Relaxed point defects in SnCl2F2 (C2/c)

Each is one defect in a periodic cell, named by the atoms that it adds and removes. Nearby atoms may have rearranged, and its site needn't be the most stable one. Unless it was free, the lattice is the bulk crystal's, which may come from another functional.

One F vacancy (Cl20F19Sn10, charge -1), loosely relaxed in r2SCAN+rVV10:
49
Lattice="1.4279 -3.726 8.8243 -9.3631 -3.726 4.4699 -4.0729 -11.1779 -4.3929" pbc="T T T"
Cl -6.982 -12.398 -2.631
Cl -3.691 -9.983 -1.71
F -1.068 -3.167 -0.163
F -5.546 -8.195 0.203
Cl -4.993 -5.094 0.408
Cl -5.12 -12.434 0.524
Sn -7.316 -8.525 1.084
Cl -2.817 -8.657 1.725
Cl -9.672 -12.469 1.763
F -9.088 -7.943 2.065
F -2.395 -4.263 2.055
F -6.971 -14.358 2.394
F -6.914 -6.881 2.417
F -0.234 -3.172 2.354
Cl -6.513 -9.921 2.729
Sn -8.667 -6.338 3.333
Sn -1.972 -2.607 3.321
Sn -8.727 -13.809 3.357
Sn -2.029 -10.057 3.364
Cl -10.921 -9.934 3.953
Cl -4.223 -6.204 3.956
Cl -4.093 -13.583 4.065
F -3.795 -10.494 4.225
F -10.458 -14.36 4.334
F -3.718 -3.176 4.28
F -8.301 -15.465 4.621
F -8.281 -8.005 4.601
F -1.556 -4.281 4.566
Cl -7.782 -12.439 4.913
Cl -1.122 -8.623 4.934
Cl -7.763 -4.983 4.94
Sn -3.298 -4.84 5.539
Sn -10.044 -16.001 5.616
Sn -10.022 -8.555 5.551
Sn -3.405 -12.154 5.766
Cl -5.661 -8.652 6.255
F -11.789 -15.445 6.543
F -5.381 -11.979 6.499
F -5.052 -4.301 6.496
F -9.626 -14.351 6.862
Cl -9.103 -9.936 7.13
Cl -2.36 -6.187 7.131
Sn -4.395 -10.206 7.509
Cl -6.89 -6.206 8.432
Cl -7.029 -13.663 8.493
F -6.17 -10.605 8.69
F -10.969 -15.35 9.106
Cl -8.211 -8.661 10.624
Cl -4.994 -6.209 11.551

One Cl vacancy (Cl19F20Sn10, charge -1), loosely relaxed in r2SCAN+rVV10:
49
Lattice="1.4279 -3.726 8.8243 -9.3631 -3.726 4.4699 -4.0729 -11.1779 -4.3929" pbc="T T T"
Cl -6.951 -12.37 -2.692
Cl -8.321 -9.97 -0.376
F -1.08 -3.157 -0.158
F -5.582 -8.033 0.236
Cl -5.089 -12.323 0.417
Sn -7.335 -8.548 1.137
Cl -9.784 -12.449 1.793
Cl -2.985 -8.799 1.857
F -9.096 -8.001 2.117
F -2.401 -4.235 2.063
F -7.014 -14.276 2.353
F -6.939 -6.895 2.448
F -0.235 -3.142 2.352
Cl -6.453 -9.93 2.742
Sn -8.701 -6.327 3.338
Sn -1.986 -2.564 3.298
Sn -8.752 -13.762 3.36
Sn -2.029 -10.187 3.441
Cl -4.346 -13.733 3.832
Cl -4.221 -6.152 3.947
Cl -10.973 -9.914 4.035
F -10.503 -14.36 4.271
F -3.729 -3.118 4.258
F -3.664 -10.808 4.416
F -8.307 -15.412 4.585
F -8.274 -7.962 4.629
F -1.561 -4.206 4.573
Cl -7.802 -12.374 4.908
Cl -1.033 -8.673 4.872
Cl -7.812 -4.912 4.919
Sn -3.307 -4.783 5.533
Sn -10.052 -15.994 5.576
Sn -10.014 -8.539 5.581
Sn -3.143 -12.717 5.702
Cl -5.583 -8.679 6.171
F -11.796 -15.524 6.507
F -5.066 -4.26 6.476
F -5.046 -11.737 6.584
F -9.658 -14.319 6.758
F -2.783 -10.509 6.953
Cl -2.358 -6.143 7.107
Cl -9.076 -9.89 7.169
Sn -4.567 -10.104 7.68
Cl -6.853 -6.22 8.381
F -6.33 -10.643 8.742
F -10.741 -15.52 8.923
Cl -3.853 -8.665 9.343
Cl -8.189 -8.71 10.556
Cl -4.908 -6.176 11.475

One Sn vacancy (Cl20F20Sn9, charge -4), loosely relaxed in r2SCAN+rVV10:
49
Lattice="1.4279 -3.726 8.8243 -9.3631 -3.726 4.4699 -4.0729 -11.1779 -4.3929" pbc="T T T"
Cl -6.491 -12.037 -2.919
Cl -3.396 -10.474 -1.889
Cl -8.304 -9.992 -0.331
F -1.109 -3.236 -0.226
F -5.538 -8.123 0.155
Cl -5.073 -12.552 0.7
Sn -7.284 -8.502 1.117
Cl -9.688 -12.402 1.797
Cl -2.719 -8.758 1.92
F -2.437 -4.295 1.943
F -9.019 -7.996 2.122
F -7.08 -14.293 2.342
F -6.845 -6.897 2.38
F -0.237 -3.218 2.386
Cl -6.416 -9.92 2.711
Sn -8.672 -6.221 3.332
Sn -2.03 -2.425 3.264
Sn -8.768 -13.767 3.385
Sn -2.048 -10.195 3.654
Cl -10.876 -10.008 4.008
Cl -4.397 -6.175 3.962
Cl -4.719 -14.168 4.123
F -3.853 -10.471 4.289
F -3.88 -3.159 4.297
F -10.442 -14.292 4.422
F -1.694 -4.278 4.501
F -8.287 -15.404 4.632
F -8.267 -7.992 4.687
Cl -7.805 -12.362 4.92
Cl -0.959 -8.582 4.943
Cl -8.28 -4.66 5.073
Sn -3.404 -4.762 5.483
Sn -10.029 -8.527 5.56
Sn -10.026 -15.92 5.701
Cl -5.616 -8.634 6.227
F -5.256 -11.772 6.55
F -5.138 -4.268 6.534
F -11.772 -15.534 6.624
F -2.7 -10.481 6.809
F -9.59 -14.315 6.869
Cl -9.118 -9.954 7.133
Cl -2.5 -6.161 7.065
Sn -4.5 -10.263 7.482
Cl -6.811 -6.169 8.505
F -6.287 -10.642 8.723
F -10.63 -15.45 9.004
Cl -3.798 -8.804 9.201
Cl -8.32 -8.807 10.412
Cl -4.804 -6.184 11.481

One interstitial Cl atom (Cl21F20Sn10, charge -1), relaxed in r2SCAN+rVV10:
51
Lattice="1.4279 -3.726 8.8243 -9.3631 -3.726 4.4699 -4.0729 -11.1779 -4.3929" pbc="T T T"
Cl -6.897 -12.338 -2.366
Cl -4.202 -9.911 -1.644
F -1.191 -2.998 -0.085
F -5.72 -7.855 0.17
Cl -4.26 -12.732 0.367
Cl -5.073 -4.936 0.536
Cl -7.339 -12.375 1.154
Sn -7.469 -8.314 1.189
Cl -2.892 -8.874 1.583
Cl -10.412 -12.787 1.967
F -9.225 -7.787 2.144
F -2.463 -4.192 2.165
F -7.077 -6.648 2.436
F -0.299 -3.155 2.423
Cl -6.406 -9.576 2.775
Sn -8.59 -13.788 3.016
Sn -1.95 -10.16 3.23
Sn -8.822 -6.155 3.452
Sn -2.006 -2.538 3.689
Cl -4.105 -6.551 3.866
Cl -4.432 -13.583 3.961
Cl -11.025 -9.75 4
F -3.755 -10.601 4.19
F -3.779 -3.583 4.219
F -10.264 -14.481 4.268
F -8.039 -15.364 4.539
F -8.384 -7.834 4.642
F -1.533 -4.391 4.634
Cl -7.838 -12.339 4.651
Cl -1.081 -8.754 4.811
Cl -7.832 -4.79 5.002
Sn -9.699 -15.98 5.529
Sn -3.462 -12.223 5.525
Sn -3.263 -5.15 5.487
Sn -10.135 -8.416 5.649
Cl -5.603 -8.601 6.136
F -4.98 -4.438 6.398
F -11.525 -15.587 6.513
F -5.175 -11.553 6.479
F -2.958 -10.553 6.745
F -9.489 -14.285 6.82
F -2.749 -3.614 6.814
Cl -9.117 -9.948 7.047
Cl -2.387 -6.582 7.052
Cl -8.797 -17.23 7.223
Sn -4.659 -9.923 7.745
Cl -7.049 -13.334 8.424
Cl -6.409 -6.403 8.471
F -6.41 -10.374 8.75
F -11.033 -15.509 9.056
Cl -8.317 -8.499 10.697

One interstitial Sn atom (Cl20F20Sn11, charge +4), loosely relaxed in r2SCAN+rVV10:
51
Lattice="1.4279 -3.726 8.8243 -9.3631 -3.726 4.4699 -4.0729 -11.1779 -4.3929" pbc="T T T"
Cl -3.887 -10.015 -1.758
Cl -8.204 -10.107 -0.618
F -1.102 -3.2 -0.112
F -5.533 -7.939 0.287
Cl -5.306 -12.391 0.498
Cl -4.919 -4.817 0.71
Sn -7.335 -8.799 0.979
Cl -9.661 -12.486 1.623
Cl -3.178 -1.462 1.669
Cl -2.763 -8.642 1.821
F -8.905 -7.965 2.046
F -2.479 -11.699 2.055
F -2.257 -4.351 2.107
F -7.027 -14.321 2.354
F -6.937 -6.279 2.391
Cl -6.306 -9.61 2.817
Sn -5.725 -4.671 3.008
Sn -1.895 -2.565 3.195
Sn -8.769 -13.689 3.333
Sn -8.855 -6.351 3.306
Sn -1.923 -10.067 3.398
Cl -4.404 -13.591 3.923
Cl -10.733 -9.945 3.992
Cl -4.34 -6.422 4.004
F -4.131 -3.635 4.061
F -10.582 -14.299 4.169
F -3.67 -10.555 4.395
F -8.422 -15.441 4.543
F -8.179 -7.779 4.603
F -1.728 -4.182 4.567
Cl -7.488 -4.807 4.767
Cl -7.866 -12.375 4.941
Sn -10.224 -15.882 5.411
Sn -3.331 -12.334 5.492
Sn -9.854 -8.617 5.613
Sn -3.28 -4.847 5.674
F -5.06 -11.718 6.514
Cl -5.353 -8.495 6.49
F -5.066 -4.36 6.466
F -9.599 -14.503 6.785
F -9.521 -6.791 6.755
F -2.836 -10.669 6.895
Cl -2.301 -6.379 7.003
Cl -9.059 -17.268 7.236
Cl -8.801 -9.765 7.261
Sn -4.572 -10.185 7.774
Cl -6.914 -6.398 8.528
F -6.286 -10.71 8.782
F -10.94 -15.55 8.992
Cl -10.142 -12.565 9.414
Cl -8.34 -8.567 10.723

One interstitial Sn atom (Cl20F20Sn11, charge +2), loosely relaxed in r2SCAN+rVV10:
51
Lattice="1.4279 -3.726 8.8243 -9.3631 -3.726 4.4699 -4.0729 -11.1779 -4.3929" pbc="T T T"
Cl -3.765 -9.967 -1.799
F -1.076 -3.172 -0.063
F -5.623 -7.928 0.127
Cl -5.195 -12.326 0.492
Sn -7.348 -8.63 1.059
Cl -9.665 -12.463 1.65
Cl -2.977 -8.596 1.762
Cl -3.107 -1.4 1.801
F -2.472 -11.63 2.014
F -9.05 -8.036 2.09
F -2.424 -4.358 2.179
F -6.917 -14.171 2.437
F -6.898 -6.81 2.391
F -0.256 -3.195 2.374
Cl -6.348 -9.826 2.708
Sn -5.464 -4.819 2.841
Sn -8.73 -13.657 3.348
Sn -2.053 -9.986 3.335
Sn -8.749 -6.448 3.383
Sn -1.96 -2.608 3.358
Cl -4.21 -13.752 3.876
Cl -11.004 -9.893 4.005
F -10.51 -14.272 4.213
F -3.785 -10.661 4.245
F -3.736 -3.411 4.287
Cl -3.863 -6.496 4.406
F -8.302 -8.05 4.633
F -8.314 -15.304 4.652
F -1.454 -4.19 4.682
Cl -7.874 -12.232 4.9
Cl -7.508 -5.096 4.875
Cl -1.089 -8.69 4.957
Sn -3.295 -12.362 5.435
Sn -10.107 -15.843 5.517
Sn -10.037 -8.639 5.646
Sn -3.054 -4.775 5.81
Cl -5.821 -8.834 6.08
F -5.079 -11.88 6.417
F -4.901 -4.295 6.557
F -2.955 -10.664 6.698
F -9.685 -14.222 6.773
Cl -9.152 -17.108 7.258
Cl -9.12 -9.961 7.253
Cl -1.995 -6.009 7.372
Sn -4.742 -10.185 7.557
Cl -6.881 -13.703 8.331
Cl -6.803 -6.237 8.444
F -6.386 -10.655 8.714
Cl -3.684 -8.539 8.881
F -10.944 -15.419 8.97
Cl -8.035 -8.655 10.664

One interstitial Sn atom (Cl20F20Sn11, charge +3, atomic moments summing to 0.9 μB), loosely relaxed in r2SCAN+rVV10:
51
Lattice="1.4279 -3.726 8.8243 -9.3631 -3.726 4.4699 -4.0729 -11.1779 -4.3929" pbc="T T T"
Cl -3.832 -9.976 -1.8
F -1.1 -3.233 -0.096
F -5.585 -8.017 0.173
Cl -5.297 -12.377 0.472
Cl -4.937 -4.971 0.487
Sn -7.353 -8.78 0.974
Cl -9.655 -12.457 1.636
Cl -2.92 -8.608 1.738
Cl -3.103 -1.46 1.675
F -2.481 -11.641 2.038
F -8.947 -8.041 2.063
F -2.341 -4.418 2.15
F -0.235 -3.168 2.345
F -6.943 -14.261 2.421
F -6.891 -6.533 2.483
Cl -6.33 -9.722 2.753
Sn -5.701 -4.746 2.983
Sn -8.745 -13.679 3.328
Sn -2.028 -9.979 3.339
Sn -8.814 -6.431 3.348
Sn -1.986 -2.64 3.277
Cl -4.294 -13.633 3.874
Cl -10.806 -9.958 3.997
Cl -4.108 -6.398 4.147
F -10.54 -14.285 4.183
F -3.811 -3.446 4.188
F -3.754 -10.575 4.313
F -8.365 -15.364 4.591
F -8.22 -7.91 4.644
F -1.533 -4.244 4.64
Cl -7.602 -4.895 4.817
Cl -7.847 -12.304 4.896
Cl -1.041 -8.651 4.918
Sn -10.153 -15.843 5.488
Sn -3.312 -12.315 5.451
Sn -9.931 -8.653 5.649
Sn -3.137 -4.801 5.736
Cl -5.524 -8.595 6.355
F -5.074 -11.757 6.455
F -4.972 -4.299 6.467
F -9.663 -14.289 6.769
F -2.882 -10.659 6.8
Cl -8.903 -9.896 7.248
Cl -2.252 -6.26 7.214
Cl -9.073 -17.109 7.268
Sn -4.628 -10.184 7.704
Cl -6.869 -13.782 8.206
Cl -6.848 -6.312 8.522
F -6.309 -10.69 8.791
F -10.943 -15.412 8.982
Cl -8.214 -8.671 10.673

F in place of one Sn atom (Cl20F21Sn9, charge -3), loosely relaxed in r2SCAN+rVV10:
50
Lattice="1.4279 -3.726 8.8243 -9.3631 -3.726 4.4699 -4.0729 -11.1779 -4.3929" pbc="T T T"
Cl -6.972 -12.415 -2.676
Cl -3.377 -10.481 -1.9
Cl -8.371 -9.922 -0.344
F -1.069 -3.248 -0.158
F -5.525 -8.129 0.096
Cl -5.177 -12.419 0.51
Sn -7.264 -8.476 1.08
Cl -9.655 -12.398 1.778
Cl -2.715 -8.742 1.927
F -8.985 -7.963 2.137
F -2.38 -4.269 2.073
F -7.038 -14.279 2.408
F -6.787 -6.898 2.385
F -0.219 -3.189 2.401
Cl -6.385 -9.922 2.652
Sn -1.962 -2.606 3.293
Sn -8.826 -13.739 3.412
Sn -8.588 -6.241 3.357
Cl -4.864 -13.737 3.725
Sn -2.044 -10.165 3.672
Cl -10.958 -10.003 4.045
Cl -4.333 -6.095 3.964
F -3.844 -10.495 4.278
F -3.728 -3.117 4.276
F -10.488 -14.296 4.423
F -8.317 -15.383 4.624
F -1.606 -4.262 4.602
F -8.224 -8.048 4.7
F -3.612 -13.54 4.784
Cl -7.852 -12.329 4.926
Cl -1.004 -8.525 4.976
Cl -8.281 -4.667 5.135
Sn -9.981 -8.574 5.537
Sn -3.366 -4.774 5.557
Sn -10.051 -15.929 5.729
Cl -5.521 -8.557 6.211
F -5.283 -11.711 6.525
F -5.109 -4.23 6.505
F -11.795 -15.537 6.647
F -2.682 -10.508 6.775
F -9.6 -14.308 6.852
Cl -2.444 -6.128 7.15
Cl -9.125 -9.913 7.19
Sn -4.465 -10.237 7.463
Cl -6.812 -6.153 8.495
F -6.248 -10.581 8.73
F -10.578 -15.403 8.999
Cl -3.722 -8.804 9.197
Cl -8.286 -8.739 10.513
Cl -4.879 -6.238 11.506

F in place of one Sn atom (Cl20F21Sn9, charge -2, atomic moments summing to 0.8 μB), loosely relaxed in r2SCAN+rVV10:
50
Lattice="1.4279 -3.726 8.8243 -9.3631 -3.726 4.4699 -4.0729 -11.1779 -4.3929" pbc="T T T"
Cl -7.169 -12.383 -2.689
Cl -4.136 -11.49 -1.464
Cl -8.483 -9.953 -0.282
F -1.012 -3.071 -0.088
F -5.583 -8.172 0.197
Cl -5.487 -12.07 0.739
Sn -7.35 -8.503 1.1
Cl -9.872 -12.453 1.834
Cl -2.837 -8.813 1.849
F -9.099 -7.906 2.14
F -2.323 -4.077 2.123
F -6.981 -14.091 2.426
F -6.883 -6.884 2.48
Cl -6.56 -9.843 2.796
Sn -1.793 -2.296 3.241
Sn -8.827 -13.739 3.402
Sn -8.612 -6.329 3.398
Sn -2.124 -10.231 3.58
Cl -4.803 -13.761 3.693
Cl -3.992 -6.024 3.914
Cl -11.026 -9.82 4.047
F -3.898 -10.644 4.214
F -10.555 -14.402 4.264
F -3.574 -2.945 4.261
F -3.37 -13.702 4.499
F -8.333 -15.386 4.592
F -1.369 -3.883 4.603
F -8.271 -7.999 4.658
Cl -7.878 -12.341 4.936
Cl -1.142 -8.599 4.935
Cl -7.614 -4.986 4.981
Sn -3.15 -4.572 5.473
Sn -10.021 -8.521 5.627
Sn -10.064 -15.982 5.664
Cl -5.483 -8.649 6.162
F -4.939 -4.203 6.431
F -11.84 -15.601 6.526
F -5.317 -11.803 6.634
F -9.689 -14.311 6.748
F -2.707 -10.694 6.823
F -9.473 -6.877 6.847
Cl -2.166 -5.9 7.056
Cl -9.134 -9.907 7.217
Sn -4.473 -10.289 7.491
Cl -6.745 -6.255 8.43
F -6.288 -10.59 8.794
F -10.633 -15.463 8.903
Cl -3.737 -8.845 9.194
Cl -8.064 -8.561 10.731
Cl -4.877 -6.226 11.484

Cl in place of one Sn atom (Cl21F20Sn9, charge +1), loosely relaxed in r2SCAN+rVV10:
50
Lattice="1.4279 -3.726 8.8243 -9.3631 -3.726 4.4699 -4.0729 -11.1779 -4.3929" pbc="T T T"
Cl -6.962 -12.441 -2.743
Cl -3.814 -9.714 -2.092
F -0.951 -3.233 -0.074
F -5.717 -8.009 0.209
Cl -5.079 -12.277 0.327
Cl -5.525 -4.69 1.01
Sn -7.46 -8.648 1.08
Cl -9.702 -12.368 1.729
Cl -3.003 -8.591 1.677
F -2.527 -11.679 1.902
F -2.42 -4.309 2.105
F -9.138 -7.944 2.172
F -6.967 -14.235 2.395
F -0.226 -3.262 2.412
Cl -6.659 -10.126 2.602
F -6.865 -7.12 2.563
Sn -8.735 -13.682 3.338
Sn -2.237 -10.059 3.286
Sn -2.001 -2.588 3.29
Sn -8.505 -6.602 3.594
F -3.998 -10.604 4.019
Cl -10.808 -9.957 4.026
Cl -4.207 -6.229 4.097
F -10.506 -14.29 4.224
F -3.72 -3.139 4.275
F -8.311 -15.317 4.616
F -1.538 -4.188 4.616
Cl -7.731 -4.871 4.818
Cl -7.79 -12.319 4.915
F -8.185 -8.165 4.853
Cl -1.3 -8.812 4.971
Cl -3.342 -12.174 5.546
Sn -10.059 -15.876 5.57
Sn -3.28 -4.766 5.589
Sn -10.033 -8.707 5.747
Cl -5.659 -9.044 6.322
F -4.837 -12.151 6.416
F -5.04 -4.203 6.502
F -9.791 -14.19 6.783
Cl 0.591 -3.494 7.041
Cl -9.061 -17.094 7.234
Cl -2.258 -6.078 7.174
F -2.804 -10.246 7.422
Cl -9.187 -10.077 7.364
Sn -4.538 -9.843 8.129
Cl -7.109 -13.477 8.236
Cl -6.806 -6.213 8.429
F -11.117 -15.561 8.844
F -6.392 -10.525 8.976
Cl -8.119 -8.808 10.533

Cl in place of one Sn atom (Cl21F20Sn9, charge -1), loosely relaxed in r2SCAN+rVV10:
50
Lattice="1.4279 -3.726 8.8243 -9.3631 -3.726 4.4699 -4.0729 -11.1779 -4.3929" pbc="T T T"
Cl -7.012 -12.421 -2.651
Cl -4.478 -10.24 -1.646
F -1.027 -3.117 -0.059
F -5.726 -8.04 0.217
Cl -5.026 -12.372 0.438
Sn -7.499 -8.446 1.075
Cl -3 -8.858 1.723
Cl -9.738 -12.465 1.751
F -2.379 -4.265 2.079
F -9.196 -7.818 2.153
F -6.93 -14.304 2.369
F -0.208 -3.181 2.383
F -6.942 -6.885 2.503
Cl -6.664 -9.932 2.627
Sn -8.713 -13.764 3.325
Sn -1.955 -2.601 3.303
Sn -2.06 -10.179 3.397
Sn -8.628 -6.321 3.47
Cl -4.121 -6.137 3.9
Cl -3.367 -14.072 4.009
Cl -10.988 -9.884 3.985
F -3.753 -10.894 4.125
F -10.47 -14.414 4.165
F -3.668 -3.127 4.288
F -8.252 -15.414 4.557
F -1.491 -4.209 4.594
F -8.266 -8.035 4.651
Cl -7.671 -12.413 4.847
Cl -1.344 -8.524 4.86
Cl -7.586 -5.051 5.068
Sn -3.236 -4.82 5.548
Sn -9.985 -15.979 5.569
Cl -3.303 -12.772 5.582
Sn -10.007 -8.595 5.593
Cl -5.408 -8.499 6.12
F -11.755 -15.592 6.451
F -4.992 -4.285 6.452
F -9.669 -14.231 6.605
F -5.546 -11.547 6.713
F -2.923 -10.751 6.919
Cl -9.056 -9.947 7.164
Cl -2.265 -6.123 7.154
Sn -4.637 -10.088 7.627
Cl -7.249 -13.495 8.446
Cl -6.763 -6.282 8.417
F -10.48 -15.32 8.813
F -6.396 -10.404 8.902
Cl -3.738 -8.719 9.276
Cl -8.201 -8.513 10.854
Cl -4.843 -6.177 11.457

Cl in place of one Sn atom (Cl21F20Sn9, charge -3), loosely relaxed in r2SCAN+rVV10:
50
Lattice="1.4279 -3.726 8.8243 -9.3631 -3.726 4.4699 -4.0729 -11.1779 -4.3929" pbc="T T T"
Cl -3.407 -10.571 -2.017
Cl -8.273 -9.993 -0.421
F -0.994 -3.295 -0.163
F -5.486 -8.186 0.041
Cl -5.207 -12.44 0.494
Cl -5.121 -5.122 0.524
Sn -7.18 -8.614 1.07
Cl -9.711 -12.376 1.743
Cl -2.925 -1.345 1.68
Cl -2.675 -8.48 1.982
F -2.351 -4.348 2.088
F -2.552 -11.525 2.185
F -8.874 -8.14 2.168
F -6.671 -7.07 2.382
F -0.21 -3.23 2.408
F -7.096 -14.246 2.451
Cl -6.302 -10.078 2.617
Cl -3.968 -14.4 3.201
Sn -8.478 -6.364 3.333
Sn -1.969 -2.671 3.291
Sn -8.878 -13.691 3.416
Sn -2.069 -9.939 3.718
Cl -10.931 -10.012 4.011
Cl -4.364 -6.108 4.07
F -3.742 -3.136 4.284
F -10.559 -14.176 4.443
F -3.868 -10.008 4.426
Cl -4.595 -13.045 4.531
F -1.626 -4.292 4.645
F -8.419 -15.308 4.682
F -8.162 -8.136 4.721
Cl -7.927 -12.253 4.927
Cl -0.874 -8.441 5.046
Cl -8.196 -4.762 5.094
Sn -9.947 -8.617 5.535
Sn -3.392 -4.743 5.631
Sn -10.168 -15.777 5.801
F -5.31 -11.557 6.473
Cl -5.61 -8.434 6.484
F -5.161 -4.207 6.554
F -2.699 -10.447 6.843
F -9.651 -14.161 6.902
Cl -9.066 -17.262 7.181
Cl -9.082 -9.941 7.2
Cl -2.483 -6.102 7.231
Sn -4.475 -10.174 7.556
Cl -6.98 -6.045 8.635
F -6.209 -10.676 8.781
F -10.762 -15.283 9.002
Cl -8.201 -9.041 10.365

Cl in place of one Sn atom (Cl21F20Sn9, charge -2, atomic moments summing to 0.8 μB), relaxed in r2SCAN+rVV10:
50
Lattice="1.4279 -3.726 8.8243 -9.3631 -3.726 4.4699 -4.0729 -11.1779 -4.3929" pbc="T T T"
Cl -6.882 -12.398 -2.54
Cl -3.667 -10.066 -1.357
F -1.07 -3.134 -0.14
F -5.62 -7.995 0.12
Cl -5.039 -12.611 0.627
Sn -7.356 -8.48 1.018
Cl -2.785 -8.75 1.711
Cl -9.653 -12.464 1.789
F -9.106 -7.99 2.096
F -2.387 -4.28 2.059
F -6.959 -14.429 2.367
F -6.939 -6.878 2.429
F -0.208 -3.229 2.377
Cl -6.452 -9.881 2.596
Sn -8.693 -6.341 3.309
Sn -8.681 -13.805 3.362
Sn -1.934 -2.691 3.373
Sn -2.069 -10.079 3.518
Cl -4.326 -13.9 3.857
Cl -11.047 -9.853 3.939
Cl -4.275 -6.191 3.895
F -3.846 -10.448 4.178
F -10.415 -14.348 4.294
F -3.701 -3.213 4.297
F -8.248 -15.429 4.625
F -8.284 -7.985 4.585
F -1.581 -4.409 4.571
Cl -7.618 -12.415 4.827
Cl -1.114 -8.382 4.805
Cl -7.819 -4.938 4.904
Sn -10.023 -8.574 5.52
Sn -3.348 -4.918 5.543
Sn -9.994 -15.914 5.701
Cl -3.292 -13.307 5.663
Cl -5.64 -8.445 6.198
F -5.067 -4.305 6.489
F -11.762 -15.499 6.58
F -5.414 -11.546 6.579
F -9.619 -14.216 6.754
F -2.825 -10.375 6.828
Cl -9.047 -9.969 7.037
Cl -2.458 -6.262 7.162
Sn -4.602 -10.066 7.522
Cl -7.019 -13.635 8.41
Cl -6.787 -6.181 8.52
F -6.381 -10.528 8.783
F -10.58 -15.239 8.967
Cl -3.906 -8.685 9.289
Cl -8.245 -8.723 10.559
Cl -4.83 -6.12 11.57

Sn in place of one F atom (Cl20F19Sn11, charge +3), loosely relaxed in r2SCAN+rVV10:
50
Lattice="1.4279 -3.726 8.8243 -9.3631 -3.726 4.4699 -4.0729 -11.1779 -4.3929" pbc="T T T"
Cl -7.046 -12.244 -2.674
Cl -3.469 -9.375 -1.522
Cl -2.073 -5.84 -0.639
Cl -8.305 -10.203 -0.299
F -1.099 -2.984 -0.162
F -5.946 -8.126 0.256
Cl -5.126 -12.281 0.466
Sn -7.547 -8.873 1.386
Cl -2.966 -8.769 1.883
Cl -9.522 -12.304 2.001
F -2.552 -4.096 2.035
F -9.227 -8.09 2.261
F -0.309 -3.129 2.335
F -7.002 -7.065 2.381
F -6.861 -14.221 2.465
Cl -6.485 -10.092 2.977
Sn -1.79 -10.235 3.171
Sn -2.006 -2.432 3.269
Sn -8.648 -6.308 3.364
Sn -8.625 -13.745 3.52
Cl -4.13 -13.738 3.879
F -3.743 -3.116 4.251
F -10.391 -14.404 4.359
Cl -3.907 -6.479 4.384
F -8.222 -15.558 4.532
F -1.527 -4.14 4.533
F -3.351 -10.577 4.561
F -8.4 -7.995 4.643
Cl -7.622 -4.986 4.921
Cl -7.576 -12.579 5.18
Sn -9.972 -16.195 5.438
Sn -3.063 -12.499 5.399
Sn -10.217 -8.41 5.506
Sn -3.201 -4.583 5.565
Cl -5.992 -8.979 6.24
Sn -2.671 -8.246 6.406
F -11.695 -15.576 6.474
F -4.598 -11.627 6.521
F -4.941 -4.195 6.5
F -9.453 -14.532 6.74
Cl -9.469 -10.067 6.868
Cl -2.001 -5.89 7.215
Sn -5.223 -10.283 7.944
Cl -6.896 -6.247 8.196
F -6.837 -10.964 8.824
F -10.708 -15.592 8.91
Cl -9.998 -12.518 9.148
Cl -3.915 -8.842 9.194
Cl -8.068 -8.711 10.521
Cl -4.987 -6.4 11.4

Sn in place of one Cl atom (Cl19F20Sn11, charge +1), loosely relaxed in r2SCAN+rVV10:
50
Lattice="1.4279 -3.726 8.8243 -9.3631 -3.726 4.4699 -4.0729 -11.1779 -4.3929" pbc="T T T"
Cl -6.857 -12.149 -2.576
Sn -3.249 -10.747 -1.095
F -1.062 -2.973 -0.099
F -5.679 -8.014 0.144
Cl -5.15 -12.226 0.528
Sn -7.435 -8.384 1.162
Cl -3.156 -9.289 1.373
F -2.388 -4.114 2.038
Cl -10.252 -12.766 2.071
F -9.169 -7.77 2.137
F -7.003 -14.234 2.333
F -6.975 -6.703 2.434
F -0.234 -2.978 2.41
Cl -6.513 -9.739 2.77
Sn -2.111 -10.43 3.248
Sn -2.018 -2.513 3.314
Sn -8.681 -13.868 3.421
Sn -8.707 -6.135 3.373
Cl -4.516 -13.739 3.874
Cl -4.205 -6.059 3.863
Cl -10.907 -9.77 4.007
F -3.798 -10.894 4.219
F -3.718 -3.055 4.311
F -10.393 -14.573 4.422
Cl -1.371 -8.619 4.428
F -8.17 -15.503 4.649
F -8.234 -7.738 4.647
F -1.52 -4.097 4.574
Cl -7.897 -12.338 4.892
Cl -7.829 -4.707 5.009
Sn -3.244 -4.799 5.503
Sn -9.816 -16.288 5.649
Sn -9.968 -8.394 5.57
Sn -3.389 -12.623 5.65
Cl -5.498 -8.631 6.062
F -11.679 -15.856 6.458
F -5.161 -11.692 6.493
F -4.979 -4.342 6.544
F -9.619 -14.579 6.833
F -2.873 -10.665 6.786
Cl -2.201 -6.122 7.033
Cl -8.997 -9.717 7.154
Sn -4.599 -10.056 7.623
Cl -6.697 -6.313 8.333
Cl -7.066 -13.57 8.562
F -6.349 -10.496 8.71
F -10.923 -15.639 8.979
Cl -3.669 -8.689 9.224
Cl -8.104 -8.43 10.628
Cl -4.716 -6.42 11.572
